Relaxed structures from a DFT study of these cases:
- an In vacancy near the interface of amorphous HfO2 on amorphous In3GaZn2O8
- an In vacancy with added H near the interface of amorphous HfO2 on amorphous In3GaZn2O8

They can include metastable forms and reference structures, such as a clean host or a free molecule. Learned potentials proposed many of the starting structures, and made any amorphous part.

A periodic cell (Ga10HHf40In29O160Zn20, charge -2), relaxed in r2SCAN:
260
Lattice="11 0 0 0 11 0 0 0 26.6804" pbc="T T T"
O 4.34 5.729 0.317
In 1.712 9.246 0.257
O 5.048 0.005 0.51
Ga 0.829 4.075 0.738
O 3.459 8.252 0.715
O 10.493 5.383 0.909
In 9.612 1.829 0.954
Zn 5.045 1.869 1.085
O 0.386 7.78 1.121
O 6.997 5.286 1.418
Zn 6.889 7.375 1.409
O 7.403 9.644 1.464
O 8.835 7.327 1.571
In 9.589 9.377 1.79
O 0.56 2.609 1.909
In 4.846 9.496 1.949
O 0.677 10.21 1.89
In 1.855 0.952 2.003
O 1.927 5.044 1.973
In 3.642 6.492 2.094
Zn 7.2 0.41 2.26
In 8.869 5.251 2.343
O 3.551 2.153 2.414
Zn 5.92 4.107 2.45
Ga 0.715 6.445 2.398
O 9.21 0.398 2.481
O 6.413 2.264 2.512
O 5.37 7.595 2.739
O 9.118 3.183 2.776
O 3.108 10.4 2.922
Zn 3.017 3.787 3.313
O 2.1 7.337 3.269
O 4.586 5.008 3.444
O 5.773 10.699 3.522
O 10.489 5.919 3.661
In 1.505 9.239 3.687
Zn 4.231 0.838 3.831
O 10.231 9.075 3.875
Zn 7.719 2.408 3.998
In 10.97 3.384 3.998
O 0.676 1.27 4.242
O 7.869 5.606 4.229
In 9.922 0.119 4.518
In 5.74 6.572 4.655
In 9.214 7.36 4.686
O 1.83 3.956 4.783
O 7.254 8.091 4.846
O 7.98 0.667 4.976
In 6.617 9.937 5.329
O 3.478 1.38 5.461
O 9.766 3.664 5.65
O 3.813 6.918 5.628
O 7.027 3.065 5.71
O 1.805 9.284 5.727
Ga 8.055 4.634 5.856
In 1.516 1.186 6.23
In 2.574 5.282 6.239
O 6.285 5.482 6.335
O 4.696 9.738 6.251
O 10.631 0.071 6.502
O 9.843 7.981 6.549
Ga 3.33 8.479 6.485
Ga 4.21 0.424 6.883
Zn 5.464 3.565 6.907
In 7.583 1.398 7.026
Zn 0.294 9.188 6.966
O 7.377 10.326 7.243
O 8.774 5.358 7.43
O 0.938 5.618 7.405
O 5.52 1.548 7.455
O 3.79 4.222 7.479
In 10.556 4.028 7.69
O 2.68 0.275 7.849
O 0.832 2.298 7.907
Ga 9.131 7.093 7.961
O 9.04 2.34 8.099
Zn 6.442 6.029 8.142
O 2.885 8.09 8.213
In 10.316 0.608 8.569
O 6.292 4.112 8.829
O 7.512 7.57 8.765
O 0.455 9.79 8.809
Zn 1.513 6.745 9.009
In 6.992 9.684 9.167
O 10.391 7.043 9.293
Zn 2.093 1.967 9.369
Zn 5.336 1.202 9.49
H 4.487 7.102 9.546
In 4.228 4.475 9.578
In 2.588 9.731 9.554
O 7.226 1.158 9.699
O 5.218 6.475 9.681
O 9.039 10.05 9.738
O 4.814 10.274 9.694
In 7.982 3.378 9.775
O 10.003 4.268 9.787
O 3.971 2.426 9.866
O 2.543 5.537 10.076
Ga 10.513 8.823 10.262
O 10.425 1.247 10.513
O 1.349 8.121 10.594
O 2.27 0.463 10.675
Ga 9.763 5.945 10.786
O 7.954 5.292 11.139
In 6.922 7.101 11.073
In 8.533 0.593 11.246
O 1.669 2.982 11.204
O 6.585 9.131 11.2
O 9.125 7.688 11.349
In 10.633 3.08 11.607
Ga 5.012 10.03 11.686
Zn 0.772 0.39 11.845
O 8.497 2.725 11.759
In 3.547 1.934 11.924
O 4.094 4.1 12.024
In 2.094 4.913 11.982
O 10.879 5.268 12.14
O 10.862 9.689 12.056
O 5.393 0.846 12.247
O 3.337 9.419 12.194
O 5.549 6.75 12.634
In 1.553 8.323 12.685
Zn 8.095 4.27 12.907
O 8.139 10.75 13.049
O 10.823 1.524 13.142
In 9.237 8.824 13.125
Ga 5.038 5.111 13.2
O 2.276 6.45 13.461
O 2.621 1.05 13.58
O 6.426 4.037 13.759
O 5.362 9.828 13.786
O 1.25 3.922 13.903
O 10.806 7.559 13.85
Zn 5.933 7.989 14.057
Zn 3.367 10.283 14.131
Hf 6.409 0.425 14.202
O 7.822 7.856 14.195
O 9.275 4.69 14.382
Hf 0.141 5.664 14.351
Zn 9.791 0.738 14.647
Hf 1.208 2.077 14.655
O 2.228 8.716 14.813
O 4.369 5.28 14.961
O 5.224 1.934 15.093
O 8.115 0.436 15.407
Hf 3.145 6.935 15.382
O 0.482 10.959 15.375
Zn 8.392 6.723 15.553
O 10.433 2.451 15.653
Hf 5.849 3.899 15.727
O 4.912 7.942 15.725
O 1.573 5.806 15.977
O 2.467 2.395 16.226
O 3.16 10.735 16.225
O 5.919 10.804 16.242
O 7.012 5.453 16.341
O 10.09 5.986 16.257
O 7.529 2.818 16.367
Hf 9.291 3.912 16.376
Hf 1.42 9.752 16.578
Hf 4.357 1.216 16.815
O 7.652 7.933 17.076
Hf 5.831 8.95 17.2
Hf 7.796 0.924 17.309
O 4.697 3.421 17.328
O 2.554 7.786 17.385
O 10.834 8.302 17.383
O 0.131 4.098 17.621
Hf 0.665 6.438 17.696
O 9.494 10.679 17.655
Hf 2.015 3.324 17.904
O 8.645 4.65 18.204
O 5.957 1.293 18.333
O 9.246 2.053 18.288
Hf 7.101 6.027 18.313
Hf 9.065 8.81 18.322
O 5.33 7.401 18.453
O 1.33 10.67 18.462
O 4.497 9.901 18.551
O 7.25 10.028 18.551
O 3.375 1.904 18.671
O 2.201 5.156 18.781
O 0.906 2.129 19.131
Hf 10.509 0.547 19.214
O 5.998 4.827 19.331
Hf 3.58 8.131 19.298
Hf 5.242 3.014 19.41
Hf 10.043 3.655 19.423
O 10.682 5.855 19.528
O 8.366 7.179 19.489
O 1.453 7.697 19.76
Hf 2.523 0.646 20.047
O 10.019 9.479 20.005
Hf 5.941 10.725 20.044
O 6.817 2.446 20.515
O 4.525 1.041 20.728
O 9.842 1.912 20.721
O 8.72 4.486 20.742
Hf 1.521 5.761 20.655
O 3.619 6.616 20.674
O 2.747 9.672 20.722
O 0.671 0.163 21
O 5.168 9.091 20.977
O 4.284 3.7 21.125
O 0.482 3.977 21.057
Hf 9.295 6.337 21.129
Hf 0.715 9.064 21.186
O 7.388 10.721 21.394
O 2.312 1.913 21.694
O 0.087 6.966 21.914
Hf 7.48 3.483 21.994
Hf 0.338 2.127 22.061
O 8.033 7.613 22.09
Hf 4.393 5.492 22.191
O 6.405 5.209 22.373
O 2.261 5.626 22.549
Hf 4.144 2.144 22.625
Hf 3.923 9.13 22.562
Hf 8.207 9.531 22.649
O 1.964 8.554 22.822
O 10.219 9.402 22.8
O 4.18 0.03 23.115
O 8.84 5.359 23.096
O 6.18 2.36 23.264
O 8.879 2.604 23.286
O 4.804 7.359 23.289
O 4.033 4.051 23.612
O 0.613 0.655 23.73
O 0.428 3.229 23.811
Hf 7.246 6.592 23.791
Hf 1.339 6.865 23.816
O 7.261 8.655 24.255
O 8.605 10.915 24.26
Hf 9.724 4.186 24.529
O 3.206 1.839 24.553
Hf 7.514 1.704 24.679
Hf 10.5 10.243 24.686
O 6.122 0.185 24.922
O 10.919 5.898 24.904
O 3.737 9.195 24.86
O 5.752 5.776 24.993
O 2.79 6.295 25.056
Hf 4.114 0.116 25.25
O 0.573 8.496 25.239
Hf 1.169 1.884 25.269
O 8.051 3.502 25.506
O 8.38 6.286 25.495
Hf 3.859 4.301 25.579
Hf 4.475 7.371 25.573
Hf 7.272 9.883 26.064
O 10.827 0.565 26.2
O 10.597 3.118 26.197
O 9.279 9.143 26.216
O 5.29 3.132 26.346
O 2.166 3.504 26.278
Zn 6.755 4.681 26.294
Hf 10.015 7.103 26.348
O 2.371 0.307 26.504
O 6.03 8.281 26.547
O 7.915 0.956 26.648

A periodic cell (Ga10HHf40In29O160Zn20, charge -2), relaxed in r2SCAN:
260
Lattice="11 0 0 0 11 0 0 0 26.6804" pbc="T T T"
O 4.341 5.734 0.316
In 1.717 9.247 0.258
O 5.066 0.003 0.496
Ga 0.822 4.082 0.739
O 3.464 8.25 0.705
O 10.486 5.387 0.903
In 9.604 1.833 0.958
Zn 5.075 1.864 1.09
O 0.392 7.779 1.119
O 6.996 5.278 1.416
Zn 6.885 7.359 1.405
O 8.83 7.333 1.55
O 7.394 9.667 1.472
In 9.576 9.383 1.789
O 0.562 2.61 1.9
In 4.859 9.495 1.939
O 0.662 10.222 1.862
In 1.857 0.958 1.982
O 1.926 5.055 1.963
In 3.64 6.493 2.098
Zn 7.206 0.4 2.344
In 8.87 5.258 2.343
O 3.558 2.152 2.399
Ga 0.716 6.449 2.404
O 9.21 0.403 2.487
O 6.423 2.258 2.524
Zn 5.935 4.101 2.475
O 9.119 3.187 2.75
O 5.371 7.593 2.731
O 3.105 10.399 2.872
Zn 3.02 3.782 3.299
O 2.099 7.351 3.265
O 4.585 5.007 3.438
O 5.752 10.682 3.541
In 1.484 9.259 3.646
O 10.483 5.928 3.658
Zn 4.21 0.828 3.82
O 10.218 9.07 3.856
Zn 7.752 2.429 4.01
In 10.966 3.357 3.994
O 0.66 1.251 4.234
O 7.86 5.601 4.219
In 9.908 0.1 4.534
O 1.821 3.958 4.75
In 5.741 6.578 4.65
In 9.22 7.356 4.702
O 7.262 8.096 4.825
O 7.964 0.665 4.969
In 6.611 9.925 5.349
O 3.443 1.35 5.445
O 9.724 3.606 5.618
O 3.795 6.913 5.597
O 6.998 3.071 5.697
O 1.8 9.375 5.668
Ga 8.028 4.638 5.859
In 1.49 1.141 6.23
In 2.554 5.275 6.217
O 6.29 5.512 6.335
O 4.684 9.707 6.261
Ga 3.286 8.478 6.416
O 10.617 0.043 6.507
O 9.868 7.989 6.549
Ga 4.187 0.401 6.858
Zn 5.449 3.564 6.899
In 7.548 1.407 7.024
Zn 0.351 9.157 6.995
O 7.361 10.334 7.252
O 5.485 1.528 7.429
O 8.814 5.355 7.386
O 0.903 5.585 7.359
O 3.772 4.22 7.451
In 10.537 4.004 7.667
O 2.675 0.277 7.858
O 0.81 2.273 7.91
Ga 9.119 7.087 7.942
O 9.023 2.326 8.093
Zn 6.305 6.077 8.142
O 2.615 8.143 8.072
In 10.27 0.596 8.56
O 6.301 4.03 8.738
O 7.506 7.582 8.711
O 0.415 9.814 8.833
Zn 1.478 6.726 8.979
In 6.967 9.643 9.168
O 10.392 7.029 9.273
Zn 5.293 1.231 9.449
Zn 2.099 1.97 9.357
In 4.225 4.563 9.543
In 2.567 9.718 9.509
O 7.18 1.148 9.688
O 5.211 6.402 9.68
O 4.795 10.282 9.705
In 7.938 3.374 9.755
O 9.947 4.276 9.783
O 9 10.046 9.751
O 3.955 2.486 9.874
O 2.404 5.432 10.026
Ga 10.489 8.814 10.254
O 10.368 1.234 10.513
O 1.345 8.153 10.608
O 2.283 0.441 10.676
Ga 9.714 5.963 10.78
In 6.702 7.007 10.994
In 8.468 0.578 11.233
O 1.606 2.913 11.23
O 7.925 5.317 11.185
O 6.553 9.07 11.223
O 9.161 7.71 11.315
In 10.558 3.075 11.552
Ga 5.005 10.034 11.666
Zn 0.747 0.436 11.804
O 8.432 2.716 11.756
In 3.546 1.925 11.91
In 2.025 4.86 11.936
O 4.01 4.074 12.114
O 10.842 9.733 12.098
O 10.832 5.247 12.151
O 5.395 0.838 12.265
O 3.364 9.425 12.283
O 5.405 6.736 12.693
H 3.556 6.931 12.729
In 1.51 8.434 12.684
Zn 8.011 4.263 12.893
O 10.834 1.576 13.142
In 9.208 8.801 13.083
O 8.127 10.739 13.054
O 2.731 6.634 13.192
Ga 4.958 5.069 13.286
O 2.637 1.083 13.601
O 6.376 4.04 13.819
O 10.87 7.492 13.779
O 5.391 9.841 13.835
O 1.295 4.041 13.91
Zn 5.961 8.008 14.037
Hf 6.416 0.445 14.202
O 7.839 7.802 14.175
Zn 3.39 10.312 14.151
O 9.165 4.663 14.408
Hf 10.984 5.609 14.352
Zn 9.811 0.773 14.626
Hf 1.228 2.146 14.62
O 2.208 8.7 14.831
O 5.21 1.935 15.139
O 4.323 5.29 15.059
O 8.136 0.501 15.399
O 0.496 10.998 15.379
Hf 3.193 7.021 15.497
O 10.466 2.514 15.624
Zn 8.316 6.7 15.588
O 4.969 7.971 15.747
Hf 5.807 3.901 15.788
O 1.508 5.931 15.843
O 2.455 2.38 16.231
O 3.179 10.706 16.219
O 10.03 5.965 16.266
O 5.965 10.822 16.272
O 7.492 2.831 16.419
Hf 9.263 3.885 16.42
O 6.958 5.464 16.399
Hf 1.402 9.784 16.579
Hf 4.359 1.186 16.846
O 7.676 7.95 17.087
Hf 5.867 8.975 17.235
Hf 7.798 0.923 17.312
O 4.634 3.43 17.376
O 2.608 7.765 17.403
O 10.861 8.295 17.374
O 0.167 4.129 17.608
Hf 0.664 6.405 17.655
O 9.505 10.685 17.654
Hf 2.057 3.318 17.911
O 9.286 2.086 18.237
O 8.654 4.665 18.228
Hf 9.096 8.811 18.33
O 5.963 1.299 18.353
Hf 7.098 6.04 18.357
O 5.362 7.425 18.486
O 1.335 10.688 18.461
O 4.512 9.931 18.553
O 7.273 10.04 18.578
O 3.38 1.874 18.681
O 2.207 5.184 18.743
O 0.921 2.15 19.134
Hf 10.524 0.567 19.205
Hf 3.611 8.158 19.344
Hf 5.244 3.01 19.438
Hf 10.072 3.678 19.424
O 6.003 4.824 19.355
O 10.698 5.878 19.52
O 8.381 7.198 19.504
O 1.488 7.727 19.78
O 10.039 9.495 20.003
Hf 2.525 0.661 20.078
Hf 5.949 10.745 20.061
O 6.835 2.447 20.519
Hf 1.54 5.785 20.641
O 4.534 1.061 20.744
O 9.847 1.934 20.699
O 8.739 4.496 20.742
O 3.642 6.609 20.666
O 2.751 9.7 20.742
O 0.665 0.183 21.002
O 5.151 9.095 20.964
O 4.279 3.708 21.134
O 0.498 3.997 21.051
Hf 9.311 6.346 21.141
Hf 0.721 9.08 21.199
O 7.378 10.723 21.42
O 2.31 1.928 21.711
O 0.103 6.98 21.91
Hf 7.497 3.494 21.995
Hf 0.331 2.144 22.067
O 8.042 7.616 22.096
Hf 4.403 5.504 22.206
O 6.414 5.214 22.377
O 2.27 5.644 22.539
Hf 4.149 2.161 22.643
Hf 3.927 9.143 22.584
Hf 8.215 9.531 22.663
O 1.975 8.567 22.832
O 10.228 9.405 22.803
O 4.18 0.046 23.118
O 8.852 5.366 23.09
O 6.188 2.373 23.257
O 8.902 2.609 23.274
O 4.813 7.367 23.285
O 4.038 4.064 23.62
O 0.61 0.67 23.725
O 0.437 3.248 23.811
Hf 7.256 6.596 23.799
Hf 1.346 6.871 23.819
O 7.267 8.659 24.263
O 8.618 10.921 24.253
Hf 9.729 4.202 24.536
O 3.213 1.855 24.561
Hf 7.527 1.705 24.667
Hf 10.506 10.253 24.693
O 6.13 0.194 24.907
O 10.929 5.906 24.905
O 3.757 9.204 24.856
O 5.76 5.785 24.996
O 2.798 6.303 25.05
O 0.577 8.504 25.239
Hf 4.121 0.129 25.254
Hf 1.168 1.895 25.267
O 8.044 3.512 25.483
O 8.395 6.279 25.487
Hf 3.857 4.303 25.59
Hf 4.483 7.375 25.579
Hf 7.269 9.903 26.077
O 10.831 0.577 26.197
O 10.591 3.123 26.193
O 9.278 9.156 26.216
O 5.288 3.132 26.347
O 2.16 3.512 26.279
Zn 6.748 4.669 26.298
Hf 10.019 7.113 26.352
O 2.374 0.308 26.492
O 7.925 0.966 26.625
O 6.036 8.287 26.553

A periodic cell (Ga10HHf40In29O160Zn20, net moment 2 μB), relaxed in r2SCAN:
260
Lattice="11 0 0 0 11 0 0 0 26.6804" pbc="T T T"
O 4.328 5.719 0.328
In 1.713 9.236 0.262
O 5.051 10.995 0.505
Ga 0.823 4.068 0.744
O 3.464 8.245 0.725
O 10.495 5.38 0.916
In 9.609 1.825 0.955
Zn 5.047 1.865 1.068
O 0.397 7.765 1.124
O 6.978 5.286 1.429
Zn 6.891 7.376 1.409
O 7.401 9.635 1.467
O 8.84 7.324 1.573
In 9.591 9.375 1.799
O 0.552 2.598 1.906
O 0.68 10.198 1.895
In 1.858 0.943 1.984
O 1.921 5.022 2.006
In 4.847 9.496 1.956
In 3.646 6.488 2.11
Zn 7.204 0.41 2.242
In 8.86 5.253 2.338
O 3.548 2.152 2.393
Ga 0.716 6.438 2.408
O 9.21 0.394 2.483
O 6.388 2.254 2.519
Zn 5.902 4.103 2.466
O 9.104 3.187 2.769
O 5.382 7.598 2.755
O 3.118 10.407 2.938
Zn 3.001 3.773 3.3
O 2.103 7.32 3.299
O 4.569 5.004 3.478
O 5.788 10.693 3.528
O 10.498 5.885 3.677
In 1.52 9.236 3.691
Zn 4.262 0.869 3.797
O 10.246 9.073 3.9
Zn 7.714 2.401 3.977
In 10.956 3.408 3.973
O 0.665 1.286 4.239
O 7.865 5.623 4.236
In 9.941 0.119 4.52
In 5.771 6.57 4.645
In 9.244 7.362 4.708
O 1.857 3.83 4.85
O 8.008 0.681 4.986
O 7.279 8.07 4.971
In 6.64 9.946 5.315
O 3.538 1.413 5.453
O 9.758 3.683 5.65
O 7.016 3.076 5.697
O 3.852 6.902 5.679
O 1.833 9.26 5.749
Ga 8.05 4.637 5.841
In 1.555 1.335 6.165
In 2.655 5.224 6.185
O 6.258 5.452 6.347
O 4.73 9.743 6.323
O 10.698 0.102 6.55
Ga 3.365 8.485 6.467
O 9.91 7.982 6.599
Ga 4.242 0.454 6.867
Zn 5.445 3.597 6.919
In 7.606 1.442 6.993
Zn 0.321 9.262 6.966
O 7.39 10.373 7.24
O 0.964 5.56 7.319
O 8.769 5.378 7.444
O 5.531 1.606 7.468
O 3.775 4.28 7.643
In 10.528 4.024 7.654
O 2.696 0.36 7.846
O 0.85 2.35 7.904
Ga 9.12 7.103 7.962
O 9.063 2.371 8.104
Zn 6.438 6.065 8.116
O 2.887 8.12 8.241
Zn 1.317 6.994 8.485
In 10.364 0.663 8.556
O 7.511 7.569 8.808
O 6.352 4.175 8.866
O 0.533 9.671 8.943
In 6.934 9.693 9.107
Zn 2.167 2.026 9.281
O 10.45 7.118 9.317
H 4.392 7.143 9.406
Zn 5.39 1.27 9.466
In 2.714 9.875 9.496
O 5.093 6.503 9.636
O 4.87 10.362 9.622
O 7.25 1.302 9.738
In 4.404 4.46 9.668
O 8.976 10.129 9.678
In 8.036 3.412 9.784
O 10.048 4.315 9.801
O 4.001 2.457 9.899
Ga 10.27 8.886 10.185
O 2.173 6.095 10.406
O 10.418 1.226 10.519
O 2.26 0.572 10.657
O 1.758 7.332 10.706
Ga 9.78 5.941 10.826
In 6.912 7.128 11.063
O 1.708 3.118 11.15
O 7.964 5.326 11.165
O 6.569 9.157 11.156
In 8.479 0.648 11.259
O 9.106 7.718 11.323
In 10.665 3.068 11.617
O 3.242 9.223 11.61
Ga 4.97 10.003 11.644
Zn 0.745 0.327 11.785
O 8.552 2.761 11.795
O 0.064 9.474 11.85
In 3.525 1.894 11.906
O 4.105 4.267 11.901
O 5.378 0.829 12.222
O 10.873 5.291 12.203
In 2.081 4.828 12.258
O 5.527 6.821 12.606
In 1.645 8.348 12.798
Zn 8.097 4.285 12.935
O 8.227 10.7 13.047
O 10.855 1.449 13.11
In 9.285 8.803 13.129
Ga 5.063 5.184 13.192
O 2.292 6.466 13.528
O 2.618 1.01 13.576
O 6.391 4.045 13.722
O 5.172 9.808 13.665
O 10.84 7.612 13.896
O 1.178 3.883 13.978
Zn 5.936 8.032 14.057
Hf 6.333 0.396 14.221
O 7.82 7.842 14.155
O 9.254 4.707 14.416
Hf 0.097 5.692 14.425
Zn 3.39 10.396 14.394
Zn 9.726 0.694 14.618
Hf 1.151 1.984 14.716
O 2.324 8.763 14.781
O 4.347 5.282 14.933
O 5.218 1.916 15.063
O 8.032 0.435 15.396
Hf 3.16 6.945 15.443
O 0.451 10.914 15.352
O 10.367 2.394 15.628
Zn 8.344 6.736 15.572
Hf 5.841 3.903 15.719
O 4.931 7.934 15.715
O 1.551 5.822 15.994
O 5.788 10.733 16.144
O 2.445 2.402 16.22
O 7.51 2.824 16.349
O 6.973 5.459 16.337
O 10.064 6.01 16.276
O 3.07 10.78 16.321
Hf 9.272 3.905 16.396
Hf 1.349 9.736 16.669
Hf 4.34 1.238 16.84
O 7.639 7.931 17.076
Hf 5.816 8.94 17.227
Hf 7.801 0.948 17.322
O 4.69 3.406 17.298
O 2.517 7.838 17.355
O 10.809 8.315 17.396
O 0.106 4.082 17.597
Hf 0.653 6.45 17.732
O 9.483 10.692 17.653
Hf 1.988 3.33 17.911
O 8.624 4.655 18.192
O 5.945 1.286 18.293
O 9.222 2.072 18.279
Hf 7.086 6.027 18.325
Hf 9.034 8.821 18.34
O 5.3 7.391 18.446
O 4.489 9.908 18.539
O 7.226 10.047 18.518
O 1.281 10.673 18.474
O 3.359 1.911 18.669
O 2.179 5.162 18.768
O 0.886 2.131 19.129
Hf 10.474 0.559 19.242
O 5.971 4.825 19.317
Hf 5.233 3.014 19.426
Hf 10.03 3.671 19.438
Hf 3.584 8.148 19.362
O 10.665 5.853 19.52
O 8.347 7.186 19.491
O 1.452 7.699 19.744
O 9.996 9.492 20.006
Hf 5.903 10.714 20.046
Hf 2.497 0.671 20.073
O 6.81 2.434 20.496
O 4.507 1.039 20.718
O 9.815 1.933 20.72
O 8.686 4.498 20.72
Hf 1.512 5.764 20.673
O 3.605 6.599 20.678
O 2.711 9.694 20.724
O 5.099 9.059 20.93
O 0.638 0.175 21.007
O 4.28 3.695 21.128
O 0.463 3.984 21.053
Hf 9.279 6.338 21.15
Hf 0.695 9.069 21.198
O 7.346 10.675 21.385
O 2.291 1.924 21.703
O 0.086 6.97 21.898
Hf 7.477 3.471 21.994
Hf 0.31 2.132 22.086
O 8.018 7.61 22.092
Hf 4.39 5.49 22.215
O 6.402 5.195 22.38
Hf 4.136 2.145 22.642
O 2.25 5.623 22.555
Hf 3.902 9.125 22.586
Hf 8.201 9.525 22.663
O 1.955 8.552 22.818
O 10.215 9.396 22.798
O 4.175 0.027 23.108
O 8.843 5.356 23.081
O 6.175 2.349 23.248
O 8.881 2.602 23.279
O 4.8 7.358 23.28
O 4.026 4.045 23.617
O 0.597 0.661 23.727
O 0.426 3.239 23.815
Hf 7.244 6.582 23.804
Hf 1.337 6.862 23.836
O 7.264 8.644 24.261
O 8.604 10.914 24.257
Hf 9.714 4.192 24.541
O 3.202 1.834 24.553
Hf 7.506 1.698 24.682
Hf 10.496 10.241 24.696
O 6.119 0.177 24.914
O 10.918 5.896 24.907
O 3.736 9.187 24.855
O 5.744 5.775 24.998
O 2.789 6.293 25.057
O 0.572 8.491 25.239
Hf 4.111 0.111 25.254
Hf 1.162 1.884 25.272
O 8.036 3.499 25.495
O 8.389 6.259 25.492
Hf 3.854 4.294 25.59
Hf 4.473 7.366 25.59
Hf 7.268 9.878 26.07
O 10.826 0.56 26.202
O 10.588 3.115 26.194
O 9.277 9.137 26.215
O 5.292 3.121 26.327
O 2.16 3.5 26.285
Zn 6.748 4.672 26.306
Hf 10.016 7.102 26.355
O 2.368 0.298 26.498
O 6.033 8.272 26.545
O 7.908 0.951 26.646
